Relaxed structures: Cmcm TiSi2(001) on R-3m PtCoO2(01-12)

3 cells of TiSi2(001) on 4 of PtCoO2(01-12), with [110] along [20-2-1]; the film is strained by +1.5% and −4.3% in the plane and +0.7% along its normal. The learned potential PET-MAD placed the film on the substrate, for up to three pairs of terminations. DFT then relaxed up to 6 Å on each side of the interface, with the rest of the substrate held and the rest of the film rigid, and the same atoms of each slab alone.

The interface (20 Co, 40 O, 20 Pt, 42 Si and 21 Ti atoms), relaxed in r2SCAN+rVV10:
143
Lattice="2.8154 6.1582 0 -8.4461 6.1582 0 0 0 36" pbc="T T F"
O -1.406 2.413 6.559
O -7.036 8.571 6.559
O -4.221 8.571 6.559
O -1.406 8.571 6.559
Co -2.812 3.49 7.07
Co 0.003 3.489 7.07
Pt -7.037 6.692 7.114
Pt -4.222 6.692 7.114
Pt -1.406 6.692 7.114
Pt 1.409 6.692 7.114
Co -5.628 9.648 7.07
Co -2.813 9.648 7.07
O -4.221 4.723 7.526
O -1.405 4.723 7.526
O 1.41 4.722 7.526
O -4.221 10.881 7.526
O -2.815 3.092 8.874
O 0.001 3.092 8.874
O -5.63 9.25 8.874
O -2.815 9.25 8.874
Pt -0.001 1.155 9.418
Co -4.223 4.237 9.374
Co -1.407 4.237 9.374
Co 1.408 4.237 9.374
Pt -5.632 7.313 9.418
Pt -2.816 7.313 9.418
Pt -0.001 7.313 9.418
Co -4.223 10.395 9.374
O -5.63 5.376 9.912
O -2.815 5.376 9.912
O 0.001 5.376 9.912
O -5.63 11.535 9.912
O -4.222 3.728 11.202
O -1.407 3.728 11.202
O 1.409 3.728 11.202
O -4.222 9.886 11.202
Pt -1.408 1.792 11.724
Co -5.631 4.871 11.724
Co -2.815 4.871 11.724
Co 0 4.871 11.724
Pt -7.038 7.95 11.724
Pt -4.223 7.95 11.724
Pt -1.408 7.95 11.724
Co -5.631 11.029 11.724
O -7.038 6.021 12.247
O 1.405 6.023 12.242
O -4.223 6.02 12.255
O -1.409 6.023 12.259
O -5.634 4.353 13.543
O -2.818 4.359 13.544
O -0.004 4.372 13.539
O -5.637 10.522 13.533
Pt -2.83 2.414 14.046
Pt -0.015 2.421 14.009
Pt -5.631 8.569 14.018
Co -7.048 5.511 14.069
Co -4.226 5.505 14.084
Co -1.411 5.514 14.092
Co 1.409 5.537 14.069
Pt -2.816 8.568 14.058
O -0.006 0.515 14.572
O -2.823 6.648 14.619
O -5.633 6.654 14.57
O -0.012 6.668 14.623
O -4.247 4.971 15.911
O -1.402 4.959 15.917
O 1.465 5.028 15.862
O -4.247 11.12 15.88
Pt 1.397 3.098 16.292
Pt -1.409 3.017 16.383
Pt -4.25 9.146 16.389
Pt -1.414 9.2 16.445
Co -5.682 6.093 16.48
Co -2.829 6.066 16.542
Co -5.575 12.274 16.546
Co 0.049 5.998 16.556
O -7.03 7.374 16.938
O -4.279 7.188 16.998
O -1.419 1.087 17.1
O -1.399 7.234 17.075
Si 0.858 4.731 18.524
Si -1.605 1.639 18.746
Si -4.554 3.687 18.702
Ti -1.886 4.254 18.693
Si -7.351 5.62 18.665
Si -1.837 6.884 18.71
Ti -7.359 8.276 18.703
Si -4.527 9.209 18.709
Ti -4.51 6.283 18.77
Si -0.194 0.633 20.417
Si -3.078 2.716 20.414
Si -0.034 3.675 20.43
Si -5.575 7.809 20.417
Si -5.858 4.779 20.489
Si -2.831 5.677 20.541
Ti -0.076 6.304 20.498
Ti -2.886 8.351 20.528
Ti -5.725 10.416 20.552
Si -1.633 1.657 22.238
Ti -7.425 8.33 22.243
Si -4.443 3.712 22.27
Ti -1.785 4.213 22.29
Si 0.956 4.838 22.28
Si -7.269 5.773 22.28
Ti -4.606 6.285 22.294
Si -1.822 6.889 22.292
Si -4.654 8.946 22.296
Si -0.223 0.662 24.074
Si -3.038 2.714 24.074
Si -0.031 3.65 24.076
Si -5.853 4.767 24.074
Si -2.846 5.703 24.076
Ti -0.054 6.317 24.076
Si -5.662 7.756 24.076
Ti -2.869 8.37 24.076
Ti -5.685 10.422 24.076
Si -1.627 1.658 25.841
Si -4.442 3.711 25.841
Ti -1.805 4.213 25.825
Si 0.998 4.852 25.842
Si -7.258 5.763 25.841
Ti -4.621 6.266 25.825
Si -1.818 6.904 25.842
Ti -7.436 8.319 25.825
Si -4.633 8.957 25.842
Si -0.027 3.657 27.624
Si -2.842 5.709 27.624
Ti -0.077 6.311 27.617
Si -5.658 7.762 27.624
Ti -2.892 8.364 27.617
Ti -5.707 10.416 27.617
Si -0.205 0.656 27.662
Si -3.021 2.709 27.662
Si -5.836 4.761 27.662
Si -1.608 1.606 29.395
Si -4.423 3.659 29.395
Ti -1.801 4.231 29.353
Si -7.238 5.711 29.395
Ti -4.616 6.284 29.353
Ti -7.432 8.337 29.353
Si 0.82 4.783 29.534
Si -1.995 6.836 29.534
Si -4.81 8.889 29.534

The strained slab of Cmcm TiSi2(001) alone (42 Si and 21 Ti atoms), relaxed in r2SCAN+rVV10:
63
Lattice="2.8154 6.1582 0 -8.4461 6.1582 0 0 0 24" pbc="T T F"
Si 0.822 4.742 6.519
Si -1.993 6.795 6.519
Si -4.808 8.848 6.519
Si -1.626 1.579 6.617
Si -4.441 3.632 6.617
Si -7.257 5.685 6.617
Ti -1.81 4.199 6.687
Ti -4.625 6.252 6.687
Ti -7.441 8.305 6.687
Si -0.234 0.612 8.341
Si -3.05 2.664 8.341
Si -5.865 4.717 8.341
Si -0.036 3.619 8.409
Si -2.852 5.672 8.409
Ti -0.112 6.264 8.406
Si -5.667 7.725 8.409
Ti -2.927 8.317 8.406
Ti -5.742 10.37 8.406
Si -1.655 1.617 10.189
Si -4.47 3.669 10.189
Ti -1.812 4.187 10.216
Si 0.957 4.812 10.205
Si -7.286 5.722 10.189
Ti -4.628 6.24 10.216
Si -1.858 6.864 10.205
Ti -7.443 8.293 10.216
Si -4.674 8.917 10.205
Si -0.244 0.627 12.001
Si -3.059 2.68 12.001
Si -0.052 3.616 12.003
Si -5.874 4.733 12.001
Si -2.867 5.669 12.003
Ti -0.075 6.282 12.003
Si -5.683 7.721 12.003
Ti -2.89 8.335 12.003
Ti -5.706 10.388 12.003
Si -1.648 1.624 13.767
Si -4.463 3.676 13.767
Ti -1.826 4.179 13.752
Si 0.977 4.817 13.769
Si -7.279 5.729 13.767
Ti -4.642 6.232 13.752
Si -1.839 6.87 13.769
Ti -7.457 8.284 13.752
Si -4.654 8.923 13.769
Ti -0.098 6.277 15.544
Ti -2.913 8.329 15.544
Ti -5.729 10.382 15.544
Si -0.227 0.622 15.589
Si -3.042 2.674 15.589
Si -0.048 3.622 15.551
Si -5.857 4.727 15.589
Si -2.863 5.675 15.551
Si -5.679 7.728 15.551
Si -1.629 1.572 17.322
Si -4.444 3.624 17.322
Ti -1.822 4.197 17.28
Si -7.26 5.677 17.322
Ti -4.637 6.25 17.28
Ti -7.453 8.302 17.28
Si 0.799 4.749 17.46
Si -2.016 6.801 17.46
Si -4.831 8.854 17.46
